Relaxed point defects in CeO2 (Fm-3m)

Each is one defect in a periodic cell, named by the atoms that it adds and removes. Nearby atoms may have rearranged, and its site needn't be the most stable one. Unless it was free, the lattice is the bulk crystal's, which may come from another functional.

One interstitial O atom (Ce20O41, charge +2), loosely relaxed in r2SCAN:
61
Lattice="-2.7188 5.4376 8.1563 8.1563 5.4376 2.7188 -8.1563 5.4376 -2.7188" pbc="T T T"
O -6.967 6.872 -1.42
O -4.086 4.092 -1.343
O -4.229 6.809 -1.35
Ce -2.76 2.772 -0.073
Ce -0.002 5.427 0.028
Ce -2.753 8.125 0.009
Ce -5.417 5.395 0.064
O 0.016 2.04 0.66
O -4.099 4.071 1.326
O -6.793 6.847 1.337
O -1.378 9.539 1.323
O 1.359 9.547 1.334
O -1.388 4.125 1.418
O 1.415 4.132 1.427
O -4.079 6.766 1.364
O -1.357 6.823 1.356
O 1.356 6.82 1.352
O -4.086 9.492 1.376
Ce -2.705 5.461 2.727
Ce 2.758 5.469 2.709
Ce -5.423 8.151 2.743
Ce 0.007 8.158 2.707
Ce -2.761 10.785 2.776
Ce 0.01 2.909 2.925
O 6.994 6.86 4.022
O -9.511 9.444 4.044
O -1.368 12.259 4.038
O -1.352 4.129 4.132
O 1.381 4.142 4.142
O -4.061 6.791 4.074
O -1.32 6.825 4.079
O 1.437 6.836 4.073
O 4.249 6.79 4.07
O -6.789 9.533 4.112
O -4.068 9.493 4.094
O -1.368 9.524 4.078
O 1.361 9.544 4.065
O -4.078 12.181 4.075
Ce 2.758 8.154 5.429
Ce -5.456 10.865 5.448
Ce -0.01 10.888 5.422
Ce -2.739 13.528 5.41
Ce 0.038 5.495 5.47
Ce -2.705 8.123 5.462
O -4.102 6.715 6.758
O -1.307 6.744 6.773
O 1.398 6.846 6.809
O -4.08 9.476 6.815
O -1.34 9.492 6.811
O 1.376 9.544 6.766
O 4.095 9.483 6.764
O -4.143 12.187 6.802
O -1.388 12.19 6.779
O 1.351 12.247 6.778
Ce -2.721 16.081 7.99
Ce 0.079 8.249 8.099
Ce 2.733 10.879 8.123
Ce -0.011 13.579 8.14
O 4.077 9.425 9.465
O 1.398 9.538 9.498
O 1.351 12.27 9.494

One interstitial O atom (Ce20O41, charge +4), loosely relaxed in r2SCAN:
61
Lattice="-2.7188 5.4376 8.1563 8.1563 5.4376 2.7188 -8.1563 5.4376 -2.7188" pbc="T T T"
O -6.975 6.872 -1.425
O -4.087 4.099 -1.342
O -4.241 6.815 -1.346
Ce -2.765 2.773 -0.072
Ce 0 5.432 0.03
Ce -2.761 8.12 0.007
Ce -5.422 5.395 0.065
O 0.006 2.037 0.68
O -4.088 4.071 1.329
O 1.362 6.818 1.35
O -6.784 6.859 1.335
O -1.382 9.534 1.318
O 1.364 9.544 1.321
O -1.377 4.127 1.414
O 1.419 4.128 1.435
O -4.074 6.766 1.369
O -1.352 6.825 1.36
O -4.084 9.49 1.384
Ce -2.714 5.468 2.731
Ce 2.765 5.478 2.718
Ce -5.42 8.149 2.748
Ce 0.015 8.168 2.705
Ce -2.748 10.782 2.772
Ce 0.018 2.918 2.944
O 6.993 6.866 4.02
O -9.505 9.431 4.029
O -1.362 12.266 4.039
O -1.355 4.141 4.132
O -4.061 6.786 4.08
O -1.317 6.832 4.075
O 1.436 6.846 4.071
O 4.257 6.788 4.071
O -6.798 9.538 4.112
O -4.065 9.488 4.1
O -1.367 9.524 4.081
O 1.366 9.551 4.064
O -4.077 12.17 4.068
O 1.385 4.163 4.152
Ce 2.76 8.157 5.424
Ce -5.464 10.865 5.446
Ce -0.003 10.887 5.412
Ce -2.753 13.517 5.399
Ce 0.039 5.512 5.476
Ce -2.703 8.12 5.464
O -4.106 6.7 6.77
O -1.319 6.733 6.781
O 1.397 6.852 6.808
O -4.08 9.466 6.813
O -1.343 9.494 6.809
O 1.377 9.542 6.761
O 4.093 9.479 6.765
O -4.143 12.173 6.799
O -1.395 12.184 6.78
O 1.343 12.25 6.773
Ce -2.724 16.07 7.976
Ce 0.073 8.245 8.097
Ce 2.729 10.879 8.116
Ce -0.002 13.573 8.142
O 4.068 9.412 9.454
O 1.389 9.535 9.491
O 1.359 12.269 9.498

One interstitial O atom (Ce20O41, charge -1, atomic moments summing to 0.9 μB), loosely relaxed in r2SCAN:
61
Lattice="-2.7188 5.4376 8.1563 8.1563 5.4376 2.7188 -8.1563 5.4376 -2.7188" pbc="T T T"
O -6.803 6.805 -1.385
O -4.076 4.072 -1.337
Ce -0.007 0.013 0.002
Ce -2.719 2.718 -0.003
Ce -5.43 5.424 -0.008
Ce -0.004 5.424 0.002
Ce -2.72 8.155 -0.003
O -1.36 4.07 1.334
O 1.353 4.069 1.336
O -6.752 6.75 1.276
O -4.081 4.075 1.363
O -4.085 6.806 1.359
O -1.359 6.799 1.356
O 1.365 6.805 1.376
O 4.078 6.803 1.38
O -4.09 9.505 1.357
O -1.361 9.509 1.356
O 1.365 9.507 1.378
Ce -0.011 2.714 2.683
Ce 2.723 5.448 2.71
Ce -2.74 5.462 2.709
O -8.146 8.157 2.715
Ce -5.515 8.154 2.733
Ce -2.741 10.847 2.708
Ce 0.004 8.155 2.75
O -1.417 4.135 3.989
O 1.396 4.116 4.002
O -1.42 12.172 3.984
O -4.076 6.801 4.071
O -1.354 6.798 4.079
O 1.355 6.791 4.091
O 4.073 6.797 4.08
O 6.795 6.802 4.051
O -4.075 9.509 4.071
O -1.353 9.511 4.077
O 1.356 9.515 4.09
O -4.081 12.24 4.079
O -9.56 9.559 4.154
O -6.736 9.579 4.17
Ce -0.001 5.366 5.439
Ce -2.699 8.157 5.421
Ce 2.699 8.155 5.449
Ce -5.414 10.903 5.444
Ce 0.001 10.944 5.43
Ce -2.644 13.594 5.417
O -4.075 6.799 6.787
O -1.355 6.794 6.778
O 1.353 6.801 6.792
O -4.074 9.514 6.789
O -1.354 9.521 6.778
O 1.353 9.513 6.79
O 4.076 9.509 6.799
O -6.796 12.24 6.794
O -4.066 12.245 6.794
O -1.395 12.196 6.865
O 1.416 12.175 6.883
Ce -0.005 8.157 8.119
Ce 2.739 10.847 8.161
Ce 0.011 13.597 8.187
O 1.359 9.511 9.513
O 4.086 9.505 9.511

One interstitial O atom (Ce20O41, charge +1, atomic moments summing to 0.9 μB), loosely relaxed in r2SCAN:
61
Lattice="-2.7188 5.4376 8.1563 8.1563 5.4376 2.7188 -8.1563 5.4376 -2.7188" pbc="T T T"
O -4.174 6.79 -1.354
O -6.881 6.883 -1.429
O -4.068 4.072 -1.331
Ce -2.716 2.716 -0.021
Ce 0.007 5.431 0.023
Ce -2.747 8.124 0.002
Ce -5.396 5.376 0.06
O 0.296 2.157 0.544
O -4.074 4.066 1.347
O -6.796 6.808 1.309
O -1.37 9.489 1.327
O -1.378 4.093 1.405
O 1.429 4.184 1.414
O -4.084 6.769 1.368
O -1.359 6.792 1.351
O 1.36 6.853 1.354
O -4.089 9.494 1.361
O 1.365 9.577 1.357
Ce -2.714 5.453 2.73
Ce 2.73 5.459 2.714
Ce -5.441 8.157 2.727
Ce 0.007 8.157 2.71
Ce -2.746 10.828 2.747
Ce -0.047 2.829 2.844
O -1.37 4.109 4.114
O 1.349 4.094 4.12
O 6.72 6.736 4.132
O -4.075 6.802 4.077
O -1.355 6.82 4.053
O 1.372 6.81 4.081
O 4.094 6.791 4.073
O -9.532 9.472 4.076
O -6.794 9.534 4.107
O -4.073 9.499 4.089
O -1.353 9.527 4.071
O 1.38 9.519 4.076
O -4.067 12.203 4.08
O -1.357 12.264 4.089
Ce 2.746 8.145 5.43
Ce -0.001 10.898 5.417
Ce -2.738 13.559 5.434
Ce 0.02 5.467 5.453
Ce -2.699 8.136 5.451
Ce -5.44 10.86 5.452
O -1.273 6.751 6.716
O -4.085 6.742 6.776
O 1.41 6.839 6.813
O -4.06 9.484 6.814
O -1.325 9.517 6.789
O 1.376 9.546 6.768
O 4.082 9.503 6.787
O -4.119 12.203 6.801
O -1.377 12.213 6.801
O 1.352 12.251 6.77
Ce 0.088 8.246 8.084
Ce 2.728 10.889 8.133
Ce -2.764 16.174 8.062
Ce -0.002 13.593 8.153
O 1.393 9.516 9.484
O 4.067 9.465 9.491
O 1.367 12.245 9.5

One interstitial O atom (Ce20O41, charge +3, atomic moments summing to 0.9 μB), loosely relaxed in r2SCAN:
61
Lattice="-2.7188 5.4376 8.1563 8.1563 5.4376 2.7188 -8.1563 5.4376 -2.7188" pbc="T T T"
O -6.986 6.879 -1.426
O -4.084 4.094 -1.344
O -4.243 6.813 -1.348
Ce -2.765 2.776 -0.07
Ce 0.001 5.432 0.028
Ce -2.759 8.12 0.008
Ce -5.418 5.391 0.062
O 0.011 2.039 0.671
O -4.089 4.075 1.332
O 1.362 6.819 1.35
O -6.785 6.853 1.332
O -1.381 9.541 1.318
O 1.363 9.551 1.321
O -1.378 4.122 1.419
O 1.422 4.125 1.433
O -4.076 6.768 1.371
O -1.352 6.822 1.358
O -4.087 9.49 1.377
Ce -2.712 5.466 2.732
Ce 2.763 5.477 2.717
Ce -5.422 8.154 2.749
Ce 0.013 8.164 2.706
Ce -2.755 10.781 2.773
Ce 0.016 2.918 2.945
O 7.015 6.865 4.022
O -9.507 9.431 4.032
O -1.365 12.264 4.036
O -1.356 4.134 4.135
O -4.064 6.788 4.079
O -1.319 6.829 4.077
O 1.441 6.843 4.072
O 4.262 6.789 4.07
O -6.798 9.538 4.114
O -4.067 9.489 4.099
O -1.368 9.524 4.08
O 1.364 9.55 4.061
O -4.079 12.174 4.069
O 1.383 4.157 4.151
Ce 2.76 8.161 5.424
Ce -5.461 10.864 5.448
Ce -0.004 10.884 5.416
Ce -2.756 13.518 5.4
Ce 0.039 5.509 5.474
Ce -2.705 8.122 5.462
O -4.108 6.704 6.771
O -1.313 6.734 6.781
O 1.399 6.848 6.807
O -4.077 9.469 6.819
O -1.344 9.491 6.814
O 1.376 9.545 6.763
O 4.092 9.484 6.764
O -4.148 12.177 6.802
O -1.394 12.187 6.777
O 1.344 12.25 6.771
Ce -2.724 16.067 7.975
Ce 0.08 8.244 8.092
Ce 2.727 10.881 8.117
Ce -0.002 13.574 8.143
O 4.068 9.417 9.455
O 1.39 9.535 9.497
O 1.357 12.268 9.499

One interstitial O atom (Ce39O79, charge -2), relaxed in r2SCAN:
118
Lattice="-8.1563 5.4376 8.1563 -8.1563 -8.1563 5.4376 8.1563 5.4376 8.1563" pbc="T T T"
O -1.356 -1.368 1.354
Ce -2.708 -0.018 2.706
O -3.998 1.275 3.996
O -4.082 -4.079 4.077
O -4.083 -1.372 4.079
O -1.353 -1.364 4.074
O -1.349 1.362 4.084
O 1.362 1.358 4.08
Ce -5.438 -5.45 5.433
Ce -2.732 -2.713 5.431
Ce -0.008 0.014 5.432
Ce -5.438 0.094 5.438
O -5.431 2.719 5.431
Ce -2.816 2.718 5.437
Ce 2.718 2.719 5.437
O -6.798 -6.796 6.806
O -6.796 -4.082 6.794
O -4.08 -4.082 6.795
O -6.793 -1.37 6.79
O -4.084 -1.371 6.789
O -1.364 -1.354 6.788
O -1.349 1.365 6.793
O 1.362 1.363 6.798
O -1.349 4.075 6.791
O 1.362 4.079 6.793
O 4.074 4.08 6.793
O -6.876 1.281 6.878
O -3.999 1.278 6.879
O -6.877 4.158 6.876
O -3.998 4.16 6.877
Ce -5.438 -2.711 8.139
Ce -5.438 2.72 8.063
Ce -0.008 2.714 8.141
Ce -8.165 -5.433 8.17
Ce -8.168 -0.012 8.173
Ce -2.708 -0.012 8.173
O -9.505 -4.084 9.518
O -6.795 -4.082 9.515
O -4.082 -4.082 9.514
O -9.52 -1.365 9.524
O -6.798 -1.369 9.516
O -4.079 -1.368 9.517
O -1.355 -1.365 9.523
O -9.522 1.356 9.519
O -6.794 1.361 9.527
O -4.083 1.36 9.526
O -1.354 1.356 9.52
O 1.36 1.363 9.517
O -6.792 4.071 9.526
O -4.084 4.071 9.527
O -1.364 4.069 9.51
O 1.358 4.077 9.506
O 4.078 4.077 9.505
Ce -8.165 -2.733 10.879
Ce -2.712 -2.733 10.879
Ce -10.888 -0.006 10.88
Ce -5.438 0.003 10.862
Ce 0.012 -0.006 10.88
Ce -8.145 2.713 10.869
Ce -2.732 2.713 10.869
Ce 2.718 2.731 10.878
Ce -5.438 5.421 10.867
Ce -0.012 5.42 10.862
O -9.51 -1.355 12.237
O -6.797 -1.358 12.231
O -4.08 -1.358 12.23
O -1.366 -1.355 12.237
O -12.24 -1.348 12.234
O -9.516 1.359 12.234
O -6.794 1.359 12.234
O -4.083 1.359 12.234
O -1.36 1.359 12.234
O 1.362 1.359 12.234
O -6.797 4.076 12.238
O -4.079 4.076 12.237
O -1.366 4.074 12.231
O 1.364 4.066 12.234
O 1.276 6.715 12.156
O -4.082 6.795 12.238
O -1.372 6.8 12.24
Ce -10.864 -2.701 13.605
Ce -5.438 -2.702 13.601
Ce -0.011 -2.702 13.605
Ce -8.144 0.005 13.599
Ce -2.732 0.005 13.599
Ce -5.438 2.715 13.606
Ce 0.012 2.724 13.588
Ce -2.712 5.451 13.589
Ce 0.091 8.156 13.593
O -6.792 -1.353 14.942
O -4.084 -1.353 14.941
O -9.522 1.362 14.948
O -6.793 1.359 14.942
O -4.083 1.359 14.941
O -1.354 1.363 14.949
O -1.355 4.084 14.944
O -1.371 6.803 14.95
O -1.37 9.512 14.946
O -12.235 -1.359 14.961
O -9.512 -1.351 14.959
O -1.363 -1.351 14.958
O -6.798 4.087 14.951
O -4.079 4.088 14.952
O -4.081 6.801 14.953
Ce -10.869 0.004 16.326
Ce -8.168 2.731 16.294
Ce -2.708 2.731 16.294
Ce -5.438 5.43 16.329
Ce -2.712 8.152 16.298
Ce -5.438 -0.002 16.408
O -6.88 1.439 17.59
O -3.998 1.442 17.588
O -9.529 1.353 17.675
O -6.793 4.089 17.678
O -4.083 4.09 17.677
O -4.08 6.801 17.673
Ce -5.438 2.624 19.029
O -6.793 4.088 20.389

One interstitial O atom (Ce39O79), relaxed in r2SCAN:
118
Lattice="-8.1563 5.4376 8.1563 -8.1563 -8.1563 5.4376 8.1563 5.4376 8.1563" pbc="T T T"
O -1.349 -1.394 1.331
Ce -2.738 -0.004 2.73
O 1.374 1.355 4.028
O -4.053 -4.06 4.057
O -4.074 -1.359 4.085
O -1.334 -1.348 4.071
O -4.079 1.366 4.093
O -1.35 1.392 4.122
Ce -5.379 -5.378 5.378
Ce -2.694 -2.706 5.437
Ce -5.435 0.009 5.446
Ce 0.012 0.009 5.431
Ce 2.716 2.721 5.432
Ce -2.725 2.722 5.461
O -7.68 -5.91 5.912
O -6.845 -6.738 6.747
O -4.034 -4.08 6.765
O -1.346 -1.35 6.791
O -6.792 -1.297 6.798
O -4.058 -1.349 6.798
O -6.788 1.377 6.799
O -4.074 1.37 6.813
O -1.354 1.363 6.819
O 1.362 1.365 6.775
O -6.823 4.054 6.801
O -4.082 4.089 6.817
O -1.363 4.085 6.814
O 1.357 4.081 6.81
O 4.069 4.073 6.786
O -6.709 -3.92 6.874
Ce -8.209 -5.377 8.211
Ce -5.424 -2.691 8.162
Ce -8.144 0.009 8.157
Ce -2.706 0.004 8.162
Ce -5.437 2.729 8.163
Ce 0.003 2.721 8.161
O -9.528 -4.059 9.538
O -4.084 -4.091 9.504
O -9.506 -1.354 9.52
O -4.064 -1.352 9.527
O -1.349 -1.363 9.514
O -6.789 -1.339 9.528
O -9.504 1.354 9.514
O -6.785 1.388 9.52
O -4.064 1.36 9.526
O -1.343 1.351 9.536
O 1.367 1.357 9.503
O -6.781 4.134 9.521
O -4.063 4.071 9.544
O -1.354 4.072 9.526
O 1.359 4.078 9.523
O 4.077 4.075 9.506
O -6.822 -4.075 9.553
Ce -8.151 -2.704 10.894
Ce -2.725 -2.725 10.863
Ce -10.851 0.004 10.864
Ce -5.424 0.007 10.885
Ce 0.026 -0.021 10.875
Ce -8.144 2.728 10.868
Ce -2.69 2.694 10.888
Ce 2.723 2.73 10.861
Ce -5.377 5.385 10.927
Ce 0.001 5.43 10.88
O -9.496 -1.354 12.24
O -6.786 -1.352 12.241
O -4.071 -1.363 12.242
O -1.37 -1.395 12.218
O -12.19 -1.329 12.24
O -4.055 1.349 12.247
O -9.497 1.37 12.23
O -6.781 1.361 12.234
O 1.4 1.374 12.214
O -6.765 4.074 12.231
O -4.061 4.068 12.24
O -1.345 4.06 12.247
O 1.366 4.076 12.241
O -4.066 6.774 12.241
O -1.356 6.786 12.232
O 1.359 6.791 12.235
O -1.328 1.334 12.258
Ce -10.876 -2.712 13.602
Ce -5.443 -2.717 13.594
Ce -8.153 0.004 13.594
Ce -2.711 -0.021 13.615
Ce -5.427 2.703 13.605
Ce 0.027 2.716 13.613
Ce -2.698 5.431 13.606
Ce 0.005 8.146 13.582
O -9.497 1.361 14.948
O -6.787 4.079 14.925
O -4.075 6.794 14.946
O -1.375 9.499 14.933
O -12.284 -1.368 14.961
O -9.544 -1.36 14.955
O -6.831 -1.361 14.957
O -4.143 -1.356 14.955
O -1.513 -1.437 15.036
O -6.787 1.359 14.95
O -4.071 1.354 14.958
O -1.369 1.375 14.99
O -4.069 4.076 14.952
O -1.346 4.078 14.958
O -1.355 6.791 14.952
Ce -10.876 -0.001 16.305
Ce -5.442 -0.005 16.313
Ce -8.152 2.721 16.305
Ce -2.722 2.731 16.316
Ce -5.435 5.437 16.302
Ce -2.728 8.144 16.31
Ce -0.052 10.826 16.256
O -6.796 4.083 17.606
O -9.523 1.352 17.66
O -6.803 1.352 17.665
O -4.074 1.356 17.674
O -4.067 4.086 17.666
O -4.071 6.798 17.661
Ce -5.426 2.714 19.009
O -6.71 4.006 20.234

One interstitial O atom (Ce20O41, charge +3, atomic moments summing to 0.9 μB), relaxed in HSE06:
61
Lattice="-2.7188 5.4376 8.1563 8.1563 5.4376 2.7188 -8.1563 5.4376 -2.7188" pbc="T T T"
O -6.988 6.832 -1.443
O -4.206 6.789 -1.366
O -4.082 4.084 -1.341
Ce -2.747 2.786 -0.089
Ce -2.782 8.108 0.034
Ce -5.4 5.383 0.067
O 0.045 2.054 0.703
O -1.118 1.469 1.29
O -4.05 4.087 1.318
O -1.375 6.863 1.333
O 1.359 9.524 1.326
O -1.388 9.557 1.323
O 1.63 4.069 1.398
O 3.918 4.105 1.358
O -1.267 4.187 1.431
O -4.08 6.778 1.362
O 1.34 6.796 1.366
O 4.073 6.845 1.368
O -6.796 6.856 1.36
O -4.092 9.51 1.399
Ce -2.674 5.465 2.717
Ce 0.011 8.175 2.698
Ce 2.777 5.562 2.797
Ce -5.435 8.154 2.754
Ce -2.764 10.774 2.801
Ce 0.009 2.861 2.98
O -1.315 6.81 4.049
O -1.368 12.254 4.049
O -1.346 4.098 4.139
O 1.356 4.155 4.131
O -4.073 6.793 4.066
O 4.261 6.806 4.087
O 1.456 6.861 4.082
O -9.579 9.433 4.058
O -6.818 9.52 4.11
O -4.075 9.492 4.101
O -1.362 9.517 4.072
O 1.386 9.564 4.063
O -4.083 12.189 4.087
Ce -2.7 8.113 5.448
Ce 2.785 8.183 5.436
Ce -5.466 10.86 5.45
Ce -0.008 10.874 5.428
Ce -2.775 13.524 5.407
Ce 0.024 5.481 5.459
O -4.101 6.72 6.739
O -1.304 6.725 6.745
O 1.403 6.817 6.781
O -4.085 9.479 6.814
O -1.342 9.472 6.787
O 1.39 9.518 6.766
O 4.103 9.5 6.764
O -4.135 12.183 6.808
O -1.397 12.184 6.784
O 1.348 12.23 6.798
Ce 0.086 8.154 8.002
Ce -2.759 16.077 7.987
Ce -2.734 10.914 8.136
Ce 2.72 10.916 8.1
Ce -0.019 13.575 8.151
O 3.967 9.437 9.472

One interstitial O atom (Ce20O41, charge +2), loosely relaxed in HSE06:
61
Lattice="-2.7188 5.4376 8.1563 8.1563 5.4376 2.7188 -8.1563 5.4376 -2.7188" pbc="T T T"
O -6.992 6.889 -1.437
O -4.076 4.09 -1.34
O -4.236 6.808 -1.345
Ce -2.774 2.774 -0.079
Ce -0.004 5.431 0.034
Ce -2.755 8.123 0.01
Ce -5.412 5.385 0.075
O 0.018 2.037 0.671
O -1.125 1.443 1.288
O -4.109 4.069 1.321
O -6.786 6.85 1.341
O -1.385 9.54 1.321
O 1.362 9.545 1.329
O -1.39 4.145 1.422
O 1.42 4.154 1.431
O -4.072 6.76 1.366
O -1.355 6.834 1.352
O 1.352 6.831 1.351
O -4.095 9.483 1.379
Ce -2.701 5.462 2.721
Ce 2.757 5.466 2.705
Ce -5.431 8.148 2.745
Ce 0.008 8.166 2.704
Ce -2.773 10.771 2.786
Ce 0.012 2.922 2.935
O -1.37 12.264 4.046
O -1.346 4.128 4.133
O 1.369 4.143 4.147
O -4.062 6.789 4.069
O -1.316 6.827 4.066
O 1.449 6.838 4.072
O 4.26 6.784 4.072
O -9.516 9.433 4.055
O -6.792 9.542 4.12
O -4.068 9.491 4.092
O -1.372 9.527 4.083
O 1.356 9.551 4.066
O -4.08 12.176 4.075
Ce 2.761 8.154 5.428
Ce -5.46 10.869 5.449
Ce -0.012 10.892 5.421
Ce -2.745 13.512 5.406
Ce 0.039 5.507 5.475
Ce -2.698 8.11 5.462
O -4.108 6.707 6.744
O -1.306 6.733 6.752
O 1.4 6.854 6.807
O -4.078 9.463 6.817
O -1.336 9.484 6.816
O 1.374 9.543 6.771
O 4.095 9.478 6.762
O -4.155 12.176 6.803
O -1.392 12.183 6.78
O 1.352 12.248 6.778
Ce -2.722 16.074 7.981
Ce 0.094 8.252 8.096
Ce 2.737 10.884 8.124
Ce -0.005 13.573 8.144
O 4.09 9.418 9.465
O 1.405 9.537 9.492
O 1.342 12.27 9.503

One interstitial O atom (Ce20O41, charge +1, atomic moments summing to 0.9 μB), loosely relaxed in HSE06:
61
Lattice="-2.7188 5.4376 8.1563 8.1563 5.4376 2.7188 -8.1563 5.4376 -2.7188" pbc="T T T"
O -6.891 6.903 -1.443
O -4.058 4.065 -1.332
O -4.176 6.788 -1.346
Ce -2.722 2.715 -0.021
Ce 0.01 5.432 0.025
Ce -2.744 8.122 0.001
Ce -5.387 5.366 0.069
O 0.27 2.14 0.576
O -4.081 4.067 1.343
O -6.79 6.805 1.315
O -1.354 6.794 1.341
O -1.37 9.486 1.325
O -1.381 4.11 1.41
O 1.431 4.202 1.416
O -4.073 6.769 1.37
O 1.358 6.868 1.359
O -4.091 9.49 1.364
O 1.368 9.581 1.359
Ce -2.708 5.455 2.725
Ce 2.728 5.459 2.712
Ce -5.443 8.154 2.729
Ce 0.001 8.162 2.709
Ce -2.749 10.826 2.744
Ce -0.049 2.833 2.847
O -1.359 6.826 4.042
O -1.363 4.109 4.116
O 1.344 4.085 4.121
O 6.727 6.747 4.119
O -4.077 6.798 4.074
O 1.37 6.805 4.08
O 4.093 6.788 4.075
O -9.539 9.467 4.086
O -6.797 9.543 4.112
O -4.074 9.499 4.087
O -1.362 9.54 4.07
O 1.375 9.519 4.077
O -4.059 12.196 4.076
O -1.352 12.271 4.097
Ce -2.694 8.13 5.446
Ce 2.749 8.141 5.424
Ce -0.004 10.9 5.419
Ce -2.737 13.55 5.437
Ce 0.017 5.475 5.456
Ce -5.443 10.863 5.452
O -1.274 6.742 6.705
O -4.09 6.738 6.76
O 1.416 6.849 6.812
O -4.058 9.475 6.816
O -1.319 9.504 6.79
O 1.375 9.547 6.772
O 4.084 9.494 6.785
O -4.125 12.197 6.795
O -1.38 12.203 6.806
O 1.35 12.255 6.77
Ce 0.103 8.249 8.082
Ce 2.733 10.891 8.132
Ce -2.768 16.172 8.064
Ce -0.004 13.594 8.155
O 1.401 9.513 9.48
O 4.079 9.465 9.492
O 1.362 12.243 9.503

One interstitial O atom (Ce20O41), loosely relaxed in HSE06:
61
Lattice="-2.7188 5.4376 8.1563 8.1563 5.4376 2.7188 -8.1563 5.4376 -2.7188" pbc="T T T"
O -6.837 6.868 -1.403
O -4.055 4.051 -1.323
O -4.114 6.769 -1.34
Ce -2.701 2.686 0.011
Ce 0.012 5.438 0.012
Ce -2.734 8.131 -0.005
Ce -5.38 5.371 0.06
O 0.487 2.239 0.489
O -6.788 6.781 1.319
O -1.354 6.766 1.323
O -1.354 9.459 1.325
O -4.076 4.076 1.353
O -1.375 4.07 1.396
O 1.432 4.273 1.437
O -4.071 6.773 1.378
O 1.355 6.905 1.355
O -4.088 9.495 1.358
O 1.375 9.598 1.366
Ce -2.714 5.449 2.727
Ce 2.718 5.464 2.723
Ce -5.448 8.149 2.723
Ce -0.002 8.163 2.705
Ce -2.741 10.857 2.723
Ce -0.061 2.781 2.773
O -1.388 6.827 4.005
O 1.339 4.05 4.116
O -1.375 4.099 4.092
O -4.084 6.79 4.089
O 1.332 6.79 4.086
O 4.02 6.81 4.077
O -9.546 9.468 4.096
O -6.801 9.533 4.112
O -4.089 9.489 4.096
O -1.355 9.534 4.068
O 1.384 9.505 4.081
O -4.069 12.212 4.084
O -1.345 12.273 4.117
O 6.633 6.694 4.155
Ce 0.007 5.446 5.434
Ce -2.702 8.144 5.432
Ce 2.722 8.139 5.441
Ce -0.002 10.894 5.423
Ce -2.732 13.577 5.443
Ce -5.437 10.861 5.455
O -1.278 6.716 6.63
O -4.083 6.763 6.79
O 1.404 6.835 6.821
O -4.053 9.493 6.818
O -1.328 9.52 6.773
O 1.364 9.541 6.783
O 4.069 9.502 6.798
O -4.097 12.219 6.79
O -1.376 12.212 6.812
O 1.351 12.252 6.773
Ce 0.051 8.223 8.095
Ce 2.721 10.879 8.146
Ce -0.008 13.605 8.163
O 1.39 9.489 9.481
O 4.073 9.5 9.507
O 1.373 12.225 9.508
Ce 5.384 10.819 10.822

One interstitial O atom (Ce20O41, charge -1, atomic moments summing to 0.9 μB), loosely relaxed in HSE06:
61
Lattice="-2.7188 5.4376 8.1563 8.1563 5.4376 2.7188 -8.1563 5.4376 -2.7188" pbc="T T T"
O -6.815 6.807 -1.381
O -4.074 4.057 -1.318
Ce -0.009 0.016 0.015
Ce -2.712 2.721 0.011
Ce -5.427 5.406 -0.014
Ce 0.004 5.425 0.01
Ce -2.723 8.158 0.009
O -1.349 4.06 1.336
O -6.72 6.634 1.274
O 1.372 6.801 1.336
O -4.092 9.513 1.347
O -4.08 4.072 1.377
O 1.357 4.082 1.358
O -4.068 6.815 1.363
O -1.351 6.788 1.358
O 4.075 6.804 1.364
O -1.37 9.507 1.366
O 1.366 9.503 1.363
O -7.946 8.367 2.503
Ce -2.748 5.453 2.706
Ce 2.74 5.459 2.687
Ce -5.496 8.135 2.735
Ce 0.003 8.137 2.732
Ce -2.743 10.85 2.713
Ce -0.025 2.695 2.77
O 1.405 4.109 4.019
O -1.514 4.162 3.99
O -1.425 12.181 4.025
O -4.081 6.796 4.079
O -1.353 6.816 4.089
O 1.354 6.754 4.064
O 4.072 6.792 4.076
O 6.788 6.794 4.082
O 1.35 9.444 4.087
O -4.055 9.496 4.062
O -1.344 9.512 4.086
O -9.567 9.576 4.129
O -4.096 12.235 4.089
O -6.707 9.605 4.218
Ce 2.691 8.139 5.447
Ce -2.714 8.156 5.426
Ce 0.005 10.885 5.426
Ce -2.708 13.605 5.427
Ce -0.021 5.383 5.45
Ce -5.417 10.892 5.455
O -4.081 6.798 6.804
O -1.366 6.809 6.789
O 1.332 6.814 6.784
O -4.071 9.523 6.793
O -1.367 9.534 6.796
O 1.324 9.514 6.786
O 4.017 9.495 6.82
O -6.787 12.237 6.795
O -4.049 12.248 6.807
O -1.344 12.247 6.785
O 1.413 12.184 6.849
Ce -0.016 8.155 8.149
Ce 0.012 13.606 8.133
Ce 2.726 10.857 8.161
O 1.36 9.516 9.509
O 4.073 9.509 9.521

One interstitial O atom (Ce20O41, charge -2), relaxed in HSE06:
61
Lattice="-2.7188 5.4376 8.1563 8.1563 5.4376 2.7188 -8.1563 5.4376 -2.7188" pbc="T T T"
O -6.804 6.804 -1.372
Ce -0.013 0.033 0.032
Ce -2.717 2.718 -0.001
Ce -5.422 5.402 -0.039
Ce -0.014 5.403 0.033
Ce -2.719 8.156 -0.001
O 1.352 4.071 1.346
O -6.717 6.706 1.265
O -4.079 6.805 1.346
O -4.078 9.506 1.345
O -4.086 4.074 1.353
O -1.371 4.068 1.359
O -1.364 6.799 1.363
O 1.367 6.804 1.364
O -1.363 9.511 1.364
O 1.367 9.507 1.365
Ce -2.755 5.471 2.702
Ce 2.734 5.471 2.68
O -8.145 8.157 2.707
Ce -5.555 8.155 2.711
Ce 0.016 8.155 2.74
Ce -2.755 10.84 2.701
Ce -0.006 2.718 2.83
O -1.451 4.165 3.998
O 1.44 4.168 3.983
O -1.451 12.147 3.999
O -4.069 6.803 4.069
O -1.351 6.805 4.079
O 1.356 6.805 4.083
O 4.071 6.8 4.072
O 6.786 6.805 4.077
O -4.07 9.508 4.069
O -1.351 9.507 4.079
O 1.355 9.506 4.084
O -4.089 12.241 4.083
O -9.593 9.599 4.163
O -6.708 9.604 4.155
Ce 0 5.334 5.435
Ce -2.695 8.155 5.418
Ce -5.402 10.908 5.449
Ce 0 10.976 5.435
Ce -2.612 13.594 5.44
Ce 2.693 8.155 5.451
O -4.07 6.8 6.8
O -1.355 6.802 6.785
O 1.35 6.805 6.79
O -6.785 9.506 6.794
O -4.07 9.512 6.799
O -1.356 9.507 6.786
O 1.35 9.508 6.789
O 4.067 9.507 6.802
O -6.791 12.237 6.787
O -4.075 12.244 6.805
O -1.436 12.148 6.881
O 1.449 12.146 6.874
Ce 0.005 13.593 8.045
Ce -0.017 8.155 8.129
Ce 2.754 10.841 8.168
O 1.365 9.511 9.505
O 4.08 9.506 9.524
O 1.371 12.243 9.512
